Relaxed surfaces of TePb6Bi6Zr28C20In7Ti8Tl (Cm)

Miller indices refer to the conventional cell with roughly a = 11.6 Å, b = 6.7 Å, c = 38.0 Å, beta = 90.0°. A slab's termination, or an adsorbate's site, needn't be the most stable one. Unless it was free, the lattice is the bulk crystal's, which may come from another functional.

A (001) slab with OH added as an adsorbate (Bi6C20HIn7OPb6TeTi8TlZr28), relaxed in RPBE with the first 40 atoms held:
79
Lattice="6.7408 0 0 -3.367 5.8397 0 0 0 50.627" pbc="T T F"
Pb -0.576 4.227 6.337
Bi 1.109 1.308 6.606
Bi 4.477 1.308 6.604
Bi 2.795 4.226 6.606
Zr 2.792 0.321 9.202
Zr 6.162 0.334 9.208
Zr 1.098 3.26 9.204
Zr 4.49 3.26 9.202
C 2.794 2.28 10.435
C -0.578 2.28 10.456
C -2.261 5.201 10.451
C 1.11 5.201 10.456
Zr 1.109 1.307 11.699
Zr 4.475 1.309 11.698
Zr -0.577 4.228 11.702
Zr 2.796 4.226 11.699
In 2.791 0.333 14.267
In 6.162 0.334 14.26
In 1.108 3.254 14.267
In 4.48 3.255 14.267
Ti 1.103 1.306 16.682
Ti 4.48 1.306 16.682
Ti -0.576 4.227 16.687
Ti 2.793 4.231 16.682
C -0.578 2.285 17.743
C 2.792 2.281 17.728
C -2.258 5.199 17.743
C 1.106 5.199 17.743
Ti 6.162 0.335 18.807
Ti 2.791 0.352 18.803
Ti 1.124 3.245 18.803
Ti 4.463 3.245 18.803
In 1.104 1.307 21.211
In 4.479 1.307 21.211
Pb -0.576 4.227 21.206
In 2.793 4.231 21.211
Zr 2.791 0.345 23.786
Zr 6.162 0.335 23.783
Zr 1.117 3.249 23.786
Zr 4.469 3.249 23.786
C -0.578 2.282 25.025
C 2.793 2.281 25.037
C -2.26 5.2 25.026
C 1.108 5.2 25.025
Zr 1.105 1.307 26.27
Zr 4.48 1.306 26.27
Zr -0.576 4.227 26.266
Zr 2.794 4.229 26.27
Pb 2.793 0.334 28.855
Pb 6.164 0.333 28.856
Pb 1.11 3.253 28.856
Pb 4.48 3.253 28.855
Zr 1.109 1.306 31.434
Zr 4.479 1.307 31.434
Zr -0.575 4.226 31.434
Zr 2.795 4.226 31.434
C -0.576 2.28 32.595
C 2.794 2.28 32.595
C -2.259 5.199 32.596
C 1.111 5.199 32.595
Zr 2.793 0.334 34.004
Zr 6.164 0.333 34.004
Zr 1.11 3.253 34.007
Zr 4.48 3.253 34.005
C 1.11 1.307 35.424
C 4.479 1.307 35.422
C -0.575 4.225 35.423
C 2.796 4.226 35.424
Zr -0.584 2.273 36.581
Zr 2.801 2.277 36.584
Zr -2.257 5.202 36.588
Zr 1.11 5.207 36.58
Bi 2.809 0.34 39.204
Bi 6.155 0.328 39.198
Tl 1.125 3.253 39.158
Bi 4.492 3.257 39.208
Te 0.803 3.193 42.039
O 2.74 3.279 42.638
H 2.919 4.219 42.819
